Relaxed point defects in InGaSb2 (P-4m2)

Each is one defect in a periodic cell, named by the atoms that it adds and removes. Nearby atoms may have rearranged, and its site needn't be the most stable one. Unless it was free, the lattice is the bulk crystal's, which may come from another functional.

Ga in place of one In atom (Ga25In23Sb48), relaxed in r2SCAN+rVV10:
96
Lattice="0 8.9094 12.6927 8.9094 -13.3641 0 8.9094 13.3641 0" pbc="T T T"
In 8.91 -8.936 0.002
In 4.449 -4.453 0
In 8.904 -4.465 0.002
In 13.358 -4.452 0.001
In 8.907 0.003 0.001
In 13.388 0.003 0.004
Ga 17.816 0.003 0.005
In 4.454 4.453 0.005
In 8.907 4.472 0.007
In 13.364 4.458 0.001
In 8.903 8.941 0.001
Sb 8.907 -11.238 1.613
Sb 8.907 11.239 1.609
Sb 8.908 -6.705 1.691
Sb 4.456 -2.227 1.691
Sb 8.908 -2.233 1.691
Sb 13.358 -2.226 1.693
Sb 4.456 2.221 1.693
Sb 8.908 2.236 1.697
Sb 13.358 2.228 1.695
Sb 4.453 6.682 1.693
Sb 8.908 6.71 1.698
Sb 13.362 6.683 1.691
Ga 2.209 2.198 3.147
Ga 15.604 2.206 3.148
Ga 6.696 11.157 3.143
Ga 11.117 11.158 3.141
Ga 6.68 -6.683 3.172
Ga 11.134 -6.685 3.174
Ga 6.681 -2.229 3.175
Ga 11.133 -2.23 3.177
Ga 6.678 2.231 3.183
Ga 11.135 2.235 3.186
Ga 6.679 6.689 3.179
Ga 11.137 6.692 3.178
Sb 2.207 4.435 4.623
Sb 15.606 4.441 4.625
Sb 6.693 8.931 4.631
Sb 11.12 8.932 4.63
Sb 6.68 -4.457 4.65
Sb 11.132 -4.459 4.652
Sb 2.228 -0.007 4.653
Sb 6.678 -0.002 4.652
Sb 11.132 -0.002 4.651
Sb 15.585 -0.006 4.65
Sb 6.669 4.464 4.66
Sb 11.138 4.467 4.661
In 8.905 0.001 6.349
In 4.427 4.462 6.349
In 13.382 4.464 6.347
In 17.816 4.453 6.344
In 4.46 8.92 6.341
In 8.907 8.916 6.343
In 13.352 8.923 6.34
In 8.905 13.365 6.346
In 8.905 -4.455 6.352
In 4.455 -0.012 6.359
In 13.356 -0.014 6.356
In 8.903 4.459 6.351
Sb 8.905 -6.686 8.04
Sb 8.907 -2.227 8.041
Sb 4.452 2.226 8.035
Sb 8.908 2.227 8.037
Sb 13.365 2.226 8.031
Sb 8.909 6.688 8.034
Sb 13.379 6.701 8.047
Sb 8.91 11.137 8.038
Sb 8.908 15.591 8.036
Sb 4.435 6.699 8.05
Sb 4.437 11.121 8.064
Sb 13.383 11.124 8.068
Ga 6.68 2.229 9.516
Ga 11.138 2.231 9.514
Ga 2.201 6.699 9.55
Ga 6.679 6.682 9.516
Ga 11.138 6.684 9.519
Ga 6.682 11.136 9.522
Ga 11.137 11.139 9.524
Ga 6.68 15.588 9.516
Ga 11.135 15.591 9.517
Ga 6.708 -2.243 9.559
Ga 11.109 -2.241 9.554
Ga 15.607 6.701 9.551
Sb 6.684 0.007 10.996
Sb 11.136 0.008 10.995
Sb 2.221 4.451 10.994
Sb 6.677 4.454 10.994
Sb 11.132 4.455 10.994
Sb 15.587 4.451 10.992
Sb 6.664 8.907 10.995
Sb 11.151 8.91 10.997
Sb 6.681 13.364 10.998
Sb 11.134 13.368 10.999
Sb 2.121 8.909 11.076
Sb 15.691 8.908 11.082
In 4.425 8.907 12.689
